Relaxed structures: P-43m Cu3VS4(110) on R-3m RbLaO2(10-14)

2 cells of Cu3VS4(110) on 3 of RbLaO2(10-14), with [1-10] along [20-2-1]; the film is strained by +4.5% and +3.0% in the plane and −2.3% along its normal. The learned potential PET-MAD placed the film on the substrate, for up to three pairs of terminations. DFT then relaxed up to 6 Å on each side of the interface, with the rest of the substrate held and the rest of the film rigid, and the same atoms of each slab alone.

The interface (36 Cu, 21 La, 42 O, 21 Rb, 48 S and 12 V atoms), relaxed in r2SCAN+rVV10:
180
Lattice="0 7.7844 0 -11.1671 0 0 0 0 56" pbc="T T F"
Rb -11.164 4.903 7.6
Rb -7.441 4.903 7.6
Rb -3.719 4.903 7.6
O -9.307 7.276 7.802
O -5.585 7.276 7.802
O -1.862 7.276 7.802
La -7.446 0.943 7.918
La -3.724 0.943 7.918
La -0.002 0.943 7.918
O -9.306 2.611 8.1
O -5.584 2.611 8.1
O -1.861 2.611 8.1
O -11.164 1.218 10.242
O -7.442 1.218 10.242
O -3.72 1.218 10.242
La -9.309 2.841 10.469
La -5.586 2.841 10.469
La -1.864 2.841 10.469
Rb -9.303 6.656 10.537
Rb -5.58 6.656 10.537
Rb -1.858 6.656 10.537
O -7.444 4.396 10.747
O -3.722 4.396 10.747
O 0 4.396 10.747
O -9.306 2.97 12.96
O -5.583 2.97 12.96
O -1.861 2.97 12.96
Rb -7.445 0.664 13.198
Rb -3.722 0.664 13.198
Rb 0 0.664 13.198
La -7.445 4.557 13.198
La -3.722 4.557 13.198
La 0 4.557 13.198
O -9.306 6.144 13.436
O -5.583 6.144 13.436
O -1.861 6.144 13.436
O -7.445 4.75 15.648
O -3.722 4.75 15.648
O 0 4.75 15.648
Rb -9.306 2.445 15.885
Rb -5.583 2.445 15.885
Rb -1.861 2.445 15.885
La -9.306 6.337 15.885
La -5.583 6.337 15.885
La -1.861 6.337 15.885
O -7.445 0.139 16.123
O -3.722 0.139 16.123
O 0 0.139 16.123
O -9.306 6.53 18.335
O -5.583 6.53 18.335
O -1.861 6.53 18.335
La -7.445 0.332 18.573
La -3.722 0.332 18.573
La 0 0.332 18.573
Rb -7.445 4.224 18.573
Rb -3.722 4.224 18.573
Rb 0 4.224 18.573
O -9.306 1.919 18.811
O -5.583 1.919 18.811
O -1.861 1.919 18.811
O -7.463 0.531 20.989
O -3.713 0.538 21.009
O -0.013 0.523 21.023
La -5.594 2.049 21.266
La -9.309 2.065 21.283
La -1.875 2.074 21.28
Rb -5.617 6.053 21.286
Rb -9.268 6.096 21.42
Rb -1.889 6.105 21.37
O -3.725 3.723 21.541
O -0.013 3.765 21.542
O -7.471 3.705 21.614
O -5.587 2.289 23.611
O -9.359 2.353 23.63
O -1.867 2.399 23.666
La -0.023 3.879 23.848
La -7.386 3.794 23.936
La -3.819 3.944 23.855
O -5.66 5.364 23.944
O -1.886 5.528 24.4
O -9.326 5.416 24.544
Rb -3.696 0.243 24.649
Rb -11.101 0.144 24.692
Rb -7.319 7.655 24.83
Cu -2.062 5.269 26.176
Cu -9.264 4.764 26.296
S -4.981 2.913 26.524
S -10.59 2.916 26.6
S -2.327 1.238 28.145
S -7.958 4.822 28.083
S -7.896 1.244 28.195
V -9.205 2.983 28.242
V -3.607 3.012 28.161
S -2.231 4.808 28.233
Cu -6.427 3.014 28.268
Cu -0.842 2.963 28.397
Cu -3.618 1.079 30.006
S -4.864 3.037 29.983
Cu -9.226 4.983 30.01
Cu -3.672 4.998 30.003
Cu -9.191 1.058 30.054
S -10.434 3.01 30.084
S -10.479 6.917 30.09
S -4.909 6.934 30.082
S -7.864 0.891 31.89
S -2.295 0.905 31.867
S -7.878 5.12 31.857
S -2.311 5.13 31.854
V -9.173 6.903 31.872
Cu -6.385 6.896 31.873
V -3.599 6.916 31.863
Cu -0.806 6.904 31.866
S -10.48 6.905 33.646
S -4.896 6.905 33.646
Cu -9.217 1.066 33.711
Cu -3.634 1.066 33.711
Cu -9.221 4.957 33.712
Cu -3.637 4.957 33.712
S -10.48 3.011 33.779
S -4.896 3.011 33.779
S -7.878 1.226 35.558
S -2.295 1.226 35.558
V -9.174 3.013 35.558
Cu -6.392 3.009 35.558
V -3.59 3.013 35.558
Cu -0.808 3.009 35.558
S -7.873 4.798 35.556
S -2.29 4.798 35.556
S -10.48 3.013 37.336
S -4.896 3.013 37.336
Cu -9.221 1.065 37.402
Cu -3.637 1.065 37.402
Cu -9.217 4.958 37.4
Cu -3.634 4.958 37.4
S -10.48 6.903 37.469
S -4.896 6.903 37.469
S -7.873 0.906 39.246
S -2.29 0.906 39.246
S -7.878 5.118 39.248
S -2.295 5.118 39.248
V -9.174 6.905 39.248
Cu -6.392 6.901 39.248
V -3.59 6.905 39.248
Cu -0.808 6.901 39.248
S -10.48 6.905 41.026
S -4.896 6.905 41.026
Cu -9.217 1.066 41.09
Cu -3.634 1.066 41.09
Cu -9.221 4.957 41.092
Cu -3.637 4.957 41.092
S -10.48 3.011 41.158
S -4.896 3.011 41.158
S -7.878 1.226 42.938
S -2.295 1.226 42.938
V -9.174 3.013 42.937
Cu -6.392 3.009 42.938
V -3.59 3.013 42.937
Cu -0.808 3.009 42.938
S -7.873 4.798 42.936
S -2.29 4.798 42.936
S -10.479 3.016 44.717
S -4.895 3.016 44.717
Cu -9.253 1.053 44.772
Cu -3.669 1.053 44.772
Cu -9.174 4.944 44.807
Cu -3.591 4.944 44.807
S -10.465 6.868 44.85
S -4.881 6.868 44.85
S -7.842 0.963 46.573
S -2.259 0.963 46.573
V -9.176 6.89 46.647
Cu -6.39 6.931 46.614
V -3.592 6.89 46.647
Cu -0.807 6.931 46.614
S -7.899 5.167 46.69
S -2.315 5.167 46.69
Cu -9.413 1.107 48.076
Cu -3.829 1.107 48.076
S -10.525 7.051 48.406
S -4.942 7.051 48.406

The strained slab of P-43m Cu3VS4(110) alone (36 Cu, 48 S and 12 V atoms), relaxed in r2SCAN+rVV10:
96
Lattice="0 7.7844 0 -11.1671 0 0 0 0 35.84" pbc="T T F"
S -4.916 2.954 7.001
S -10.572 3.702 7.142
S -8.062 1.231 8.388
S -2.316 1.116 8.551
V -3.635 2.959 8.639
Cu -6.428 2.852 8.704
Cu -0.897 2.886 8.69
V -9.196 3.075 8.673
S -2.332 4.77 8.675
S -7.769 4.694 8.847
Cu 0 5.153 8.942
Cu -9.191 0.922 10.32
Cu -3.646 0.969 10.435
Cu -0.877 0.993 10.367
S -10.598 6.804 10.45
S -4.888 2.901 10.485
Cu -3.665 4.868 10.506
S -4.908 6.827 10.539
S -10.479 2.851 10.571
Cu -9.158 4.789 10.593
S -7.959 0.839 12.256
S -2.308 0.857 12.321
S -2.34 5.062 12.343
V -3.63 6.848 12.321
Cu -0.85 6.829 12.331
V -9.246 6.85 12.292
Cu -6.419 6.901 12.297
S -7.901 5.118 12.378
S -10.53 6.866 14.094
S -4.946 6.866 14.094
Cu -9.267 1.027 14.158
Cu -3.684 1.027 14.158
S -10.53 2.973 14.226
S -4.946 2.973 14.226
Cu -9.271 4.919 14.16
Cu -3.687 4.919 14.16
S -7.928 1.187 16.006
S -2.345 1.187 16.006
V -9.224 2.974 16.006
Cu -6.442 2.97 16.006
V -3.64 2.974 16.006
Cu -0.858 2.97 16.006
S -7.923 4.759 16.004
S -2.34 4.759 16.004
Cu -9.271 1.027 17.85
Cu -3.687 1.027 17.85
S -10.53 2.974 17.784
S -4.946 2.974 17.784
Cu -9.267 4.92 17.848
Cu -3.684 4.92 17.848
S -10.53 6.865 17.916
S -4.946 6.865 17.916
S -7.923 0.867 19.694
S -2.34 0.867 19.694
S -7.928 5.079 19.695
S -2.345 5.079 19.695
V -9.224 6.867 19.695
Cu -6.442 6.862 19.696
V -3.64 6.867 19.695
Cu -0.858 6.862 19.696
Cu -9.267 1.027 21.538
Cu -3.684 1.027 21.538
Cu -9.271 4.919 21.539
Cu -3.687 4.919 21.539
S -10.53 6.866 21.473
S -4.946 6.866 21.473
S -10.53 2.973 21.606
S -4.946 2.973 21.606
S -7.928 1.187 23.385
S -2.345 1.187 23.385
V -9.224 2.974 23.385
Cu -6.442 2.97 23.385
V -3.64 2.974 23.385
Cu -0.858 2.97 23.385
S -7.923 4.759 23.384
S -2.34 4.759 23.384
Cu -9.303 1.015 25.22
Cu -3.719 1.015 25.22
S -10.528 2.977 25.164
S -4.945 2.977 25.164
Cu -9.224 4.905 25.255
Cu -3.641 4.905 25.255
S -10.515 6.83 25.298
S -4.931 6.83 25.298
S -7.892 0.924 27.02
S -2.308 0.924 27.02
S -7.949 5.128 27.137
S -2.365 5.128 27.137
V -9.226 6.851 27.094
Cu -6.44 6.893 27.062
V -3.642 6.851 27.094
Cu -0.856 6.893 27.062
Cu -9.463 1.069 28.523
Cu -3.879 1.069 28.523
S -10.575 7.013 28.854
S -4.992 7.013 28.854
